Relaxed structures from a DFT study of interstitial H in a stack of amorphous SiO2 between TiN(001) electrodes with 1.7 more O per nm²

They can include metastable forms and reference structures, such as a clean host or a free molecule. Learned potentials proposed many of the starting structures, and made any amorphous part.

A periodic cell (HN65O92Si44Ti65), relaxed in r2SCAN:
267
Lattice="10.79 0 0 0 10.79 0 -0.142 -1.2255 29.3194" pbc="T T T"
N 3.227 2.683 0.04
N 2.397 6.881 0.033
Ti 4.425 7.325 0.033
N 3.996 9.328 0.032
N 1.546 0.203 0.112
Ti 3.618 0.552 0.088
N 5.741 1.024 0.104
Ti 7.829 1.381 0.12
N 9.926 1.855 0.1
Ti 9.589 3.95 0.085
N 0.773 4.344 0.051
Ti 2.797 4.757 0.138
N 9.04 6.034 0.138
N 6.588 7.704 0.102
N 10.686 8.517 0.137
N 8.249 10.175 0.052
Ti 1.194 2.275 0.197
Ti 8.643 8.126 0.212
Ti 10.287 10.601 0.222
Ti 4.997 5.133 1.949
N 3.658 0.62 2.147
N 7.801 1.466 2.148
N 5.339 3.109 2.098
N 9.455 3.943 2.148
N 2.844 4.772 2.142
N 6.989 5.592 2.103
N 4.487 7.239 2.14
Ti 4.033 9.327 2.142
N 6.133 9.754 2.142
Ti 1.59 0.151 2.205
Ti 5.728 1.047 2.154
Ti 9.865 1.89 2.205
N 1.177 2.28 2.165
Ti 3.303 2.708 2.153
Ti 0.727 4.391 2.176
Ti 9.03 5.99 2.193
N 0.338 6.431 2.159
Ti 2.428 6.89 2.178
Ti 6.511 7.646 2.18
N 8.634 8.093 2.19
Ti 10.77 8.484 2.22
N 1.995 8.916 2.162
Ti 8.202 10.186 2.2
N 10.288 10.582 2.2
Ti 7.377 3.533 2.27
H 4.238 5.637 3.639
Ti 3.66 0.615 4.241
N 1.577 0.197 4.3
N 5.718 1.033 4.274
Ti 7.786 1.437 4.301
N 9.871 1.864 4.322
Ti 1.172 2.269 4.314
N 3.233 2.689 4.265
Ti 5.288 3.071 4.311
N 7.381 3.544 4.283
Ti 9.491 3.959 4.27
N 0.712 4.356 4.299
Ti 2.676 4.723 4.323
N 4.917 5.179 4.286
Ti 7.003 5.63 4.255
N 9.047 6.024 4.307
Ti 0.315 6.442 4.302
N 2.403 6.854 4.296
N 6.55 7.696 4.296
Ti 8.619 8.097 4.32
N 10.707 8.496 4.303
N 4.056 9.376 4.289
Ti 6.154 9.771 4.291
N 8.212 10.166 4.303
Ti 10.282 10.561 4.302
Ti 4.483 7.421 4.353
Ti 1.973 8.924 4.373
N 10.283 -0.213 6.426
Ti 1.596 0.208 6.416
N 3.654 0.644 6.448
Ti 5.714 1.049 6.392
N 7.793 1.467 6.434
Ti 9.86 1.878 6.358
N 1.143 2.282 6.39
Ti 3.2 2.695 6.363
N 5.302 3.135 6.403
Ti 7.412 3.573 6.398
Ti 0.682 4.361 6.44
N 2.799 4.78 6.418
Ti 4.913 5.227 6.44
N 6.957 5.609 6.448
Ti 9.005 5.971 6.421
Ti 2.411 6.856 6.398
N 4.468 7.288 6.444
Ti 6.529 7.657 6.403
N 8.622 8.079 6.422
Ti 10.712 8.493 6.413
Ti 4.069 9.375 6.433
N 6.137 9.763 6.428
Ti 8.198 10.17 6.402
N 9.443 3.927 6.475
N 0.317 6.426 6.466
N 1.993 8.926 6.456
Ti 10.254 -0.353 8.447
Ti 7.729 1.444 8.428
Ti 1.249 2.282 8.403
N 3.216 2.738 8.401
Ti 5.278 3.141 8.379
Ti 2.825 4.775 8.432
Ti 8.609 8.058 8.415
N 1.584 0.201 8.496
N 5.739 1.07 8.526
N 7.365 3.544 8.524
N 0.703 4.305 8.467
N 2.428 6.855 8.511
Ti 4.459 7.292 8.471
N 6.538 7.678 8.464
Ti 1.994 8.949 8.473
N 4.055 9.411 8.516
N 8.222 10.165 8.487
N 4.87 5.201 8.555
N 9.018 6.028 8.555
N 10.69 8.48 8.558
Ti 6.159 9.782 8.588
Ti 3.7 0.697 8.719
Ti 0.353 6.441 8.66
Ti 9.383 4.09 8.835
Ti 6.888 5.633 8.77
N 9.812 1.772 9.036
O 1.144 2.083 10.537
O 0.614 6.079 10.484
O 6.335 9.624 10.451
O 3.64 1.425 10.584
Si 10.417 1.456 10.607
O 6.816 5.838 10.638
O 10.486 -0.218 10.692
O 9.319 4.146 10.739
O 2.638 4.094 10.873
O 4.162 8.034 10.911
O 1.758 8.783 10.936
Si 2.605 2.448 11.243
Si 1.519 5.207 11.469
Si 5.437 8.934 11.536
Si 0.659 9.713 11.717
O 8.535 7.537 11.799
Si 2.829 7.861 11.84
O 9.848 2.015 12.01
Si 7.153 6.647 11.964
Si 9.872 3.662 12.171
O 2.453 6.339 12.171
O 0.569 4.302 12.416
O 6.097 7.771 12.426
O 4.909 10.083 12.544
O 1.401 0.038 12.562
O 10.684 8.716 12.684
O 2.514 2.285 12.871
Si 9.358 7.947 13.136
O 7.282 5.727 13.295
O 3.012 8.546 13.299
O 9.099 3.958 13.563
Si 2.026 0.98 13.711
Si 4.062 9.671 13.85
O 9.724 6.544 13.869
Si 8.603 5.378 14.15
O 8.565 8.929 14.162
O 3.268 0.184 14.386
O 0.895 1.234 14.834
O 5.034 9.038 14.956
O 8.319 5.425 15.742
Si 8.731 9.244 15.755
O 9.994 -0.522 15.98
Si 0.422 0.553 16.242
O 7.236 9.695 16.311
O 9.211 7.865 16.447
Si 5.662 9.182 16.434
O 1.833 0.073 16.924
Si 9.116 6.309 16.853
O 10.543 5.584 17.085
O 4.546 -0.678 17.21
O 10.536 1.663 17.186
O 5.696 7.723 17.165
Si 3.028 -0.546 17.843
O 2.4 8.766 18.119
O 8.41 6.325 18.3
O 1.889 6.085 18.361
Si 0.525 5.21 18.469
Si 10.547 2.196 18.706
O 0.581 3.6 18.654
Si 5.601 7.318 18.736
O 6.068 5.77 18.957
Si 2.532 7.43 19.007
O 3.295 0.358 19.179
O 8.999 2.276 19.225
O 4.095 7.24 19.28
O 6.314 8.583 19.511
O 0.547 1.136 19.641
O 6.909 0.521 19.734
O 10.459 5.704 19.766
Si 8.944 6.254 19.827
O 6.648 3.171 19.951
Si 7.689 1.914 20.136
Si 6.47 4.78 20.189
O 1.841 7.713 20.45
O 8.97 7.714 20.457
Si 6.376 9.921 20.458
O 7.939 5.293 20.662
Si 3.486 0.27 20.799
O 10.153 -0.842 20.925
O 4.858 -0.609 21.037
Si 0.515 0.294 21.026
O 2.468 5.176 20.951
O 2.019 -0.275 21.314
O 5.3 5.025 21.273
Si 9.023 8.933 21.493
Si 2.013 6.628 21.631
O 7.529 9.58 21.568
O 3.696 1.648 21.656
O 8.193 1.698 21.675
Si 3.831 5.174 21.898
O 0.021 1.293 22.198
O 0.709 6.659 22.529
O 3.434 6.667 22.493
Si 9.357 1.653 22.811
O 9.505 8.392 22.942
O 3.649 3.999 22.956
Si 3.69 2.399 23.103
O 9.142 5.818 23.169
O 9.508 3.154 23.384
Si 10.208 7.01 23.424
O 7.098 4.085 23.711
O 5.145 2.152 23.834
O 2.328 2.071 23.935
Si 8.677 4.449 23.886
O 9.04 0.554 23.989
Si 6.125 3.152 24.648
O -0.039 7.184 24.939
O 1.776 9.188 25.044
O 3.865 0.119 25.096
Si 1.441 2.174 25.287
O 0.317 1.025 25.445
O 9.074 4.716 25.423
Si 9.702 0.208 25.457
O 0.679 3.571 25.52
O 5.144 4.152 25.473
O 4.145 8.234 25.518
O 6.295 6.597 25.567
O 7.14 2.41 25.667
Si 3.216 9.521 25.672
Si 0.555 8.41 25.825
O 10.106 9.482 25.879
Si 10.223 4.155 26.396
Si 5.808 5.267 26.419
Si 5.301 7.579 26.418
O 2.496 1.96 26.516
O 8.626 0.613 26.618
Si 3.737 0.911 26.555
Si 7.971 2.08 27.016
O 3.231 -0.571 27.227
O 4.997 1.56 27.235
O 9.404 2.948 27.208
O 4.653 6.202 27.225
O 1.222 7.96 27.222
O 6.91 4.634 27.357
O 0 5.218 27.418
O 5.996 8.607 27.385
N 7.383 2.116 28.65
Ti 1.72 7.716 29.05
Ti 5.111 1.813 29.147
N 4.763 3.929 29.293
Ti 6.873 4.504 29.255
Ti 0.181 5.237 29.283
Ti 6.064 8.536 29.29
